Relaxed point defects in SnMg22Te24 (Pmm2)

Each is one defect in a periodic cell, named by the atoms that it adds and removes. Nearby atoms may have rearranged, and its site needn't be the most stable one. Unless it was free, the lattice is the bulk crystal's, which may come from another functional.

One interstitial Ag atom (AgMg44Sn2Te48), relaxed in r2SCAN with the lattice free:
95
Lattice="9.1366 0 12.9073 0 0.0001 -25.8146 -18.2732 13.6997 -12.9073" pbc="T T T"
Te -13.677 11.439 -30.672
Te -9.109 6.872 -30.647
Mg -11.423 11.479 -29.008
Te -11.426 9.167 -27.427
Mg -9.126 9.122 -25.872
Mg -4.541 4.491 -25.713
Te -13.677 11.587 -24.31
Te -4.541 6.847 -24.193
Te -9.109 6.872 -24.199
Te -9.137 11.453 -24.216
Mg -2.422 2.288 -22.623
Mg -6.815 6.86 -22.581
Mg -11.558 11.455 -22.623
Mg -6.772 11.452 -22.593
Te 2.298 0.022 -20.975
Te -2.236 4.564 -20.98
Te -11.372 9.179 -20.98
Te -6.852 9.161 -20.984
Mg 0.016 0.022 -19.352
Mg -4.541 4.579 -19.387
Mg -4.541 9.162 -19.393
Mg 0.026 4.578 -19.339
Mg -9.11 9.165 -19.339
Te -4.541 6.872 -17.778
Te 0.051 2.291 -17.716
Te -9.109 6.871 -17.739
Te -13.677 11.445 -17.741
Te -9.085 11.452 -17.716
Mg -2.248 2.332 -16.142
Mg 2.342 2.264 -16.101
Mg -6.813 6.893 -16.141
Mg -2.268 6.893 -16.141
Mg -11.384 11.411 -16.142
Mg -6.795 11.479 -16.101
Te -2.265 4.603 -14.523
Te 2.344 4.576 -14.52
Te -11.402 9.14 -14.523
Te -6.792 9.167 -14.519
Te 2.692 0.022 -14.421
Te 6.5 0.022 -14.421
Sn 0.166 0.022 -13.098
Mg 0.045 4.621 -12.965
Mg -9.092 9.122 -12.965
Mg -4.541 4.611 -12.881
Mg -4.541 9.252 -12.805
Te 4.596 2.156 -11.402
Te 0.055 2.29 -11.309
Te -9.109 6.871 -11.292
Te -4.541 6.896 -11.285
Te -13.677 11.379 -11.281
Te -9.081 11.453 -11.309
Mg -2.31 2.291 -9.685
Mg 2.477 2.288 -9.716
Mg -6.815 6.883 -9.673
Mg -2.267 6.883 -9.673
Mg -11.446 11.452 -9.685
Mg -6.66 11.455 -9.716
Te 2.304 0.022 -8.067
Te 6.888 0.022 -8.067
Te -2.229 4.582 -8.077
Te 2.291 4.563 -8.073
Te -11.366 9.161 -8.077
Te -6.846 9.179 -8.073
Mg 4.596 0.022 -6.472
Mg -4.541 4.581 -6.486
Mg -4.541 9.164 -6.479
Mg 0.04 0.022 -6.445
Mg 0.029 4.578 -6.431
Mg -9.107 9.165 -6.431
Te -4.541 6.871 -4.871
Te 0.004 2.291 -4.809
Te 4.596 2.298 -4.834
Te -9.132 11.452 -4.809
Mg -2.287 2.264 -3.193
Mg 2.303 2.332 -3.234
Mg -6.813 6.85 -3.234
Mg -2.268 6.85 -3.234
Mg -6.833 11.411 -3.234
Te 2.401 0.022 -1.6
Te 6.791 0.022 -1.6
Te -2.289 4.576 -1.612
Te 2.321 4.603 -1.616
Te -6.816 9.14 -1.616
Mg 0.011 4.621 -0.058
Mg -4.541 9.132 0.027
Ag 4.596 0.022 0.153
Te 0 2.29 1.599
Te 4.596 2.364 1.627
Mg 2.365 2.291 3.222
Mg -2.267 6.86 3.234
Te 6.894 0.022 4.84
Te 2.284 4.582 4.83
Mg 4.596 0.022 6.44
Te 4.596 2.304 8.05
Sn 9.026 0.022 12.717
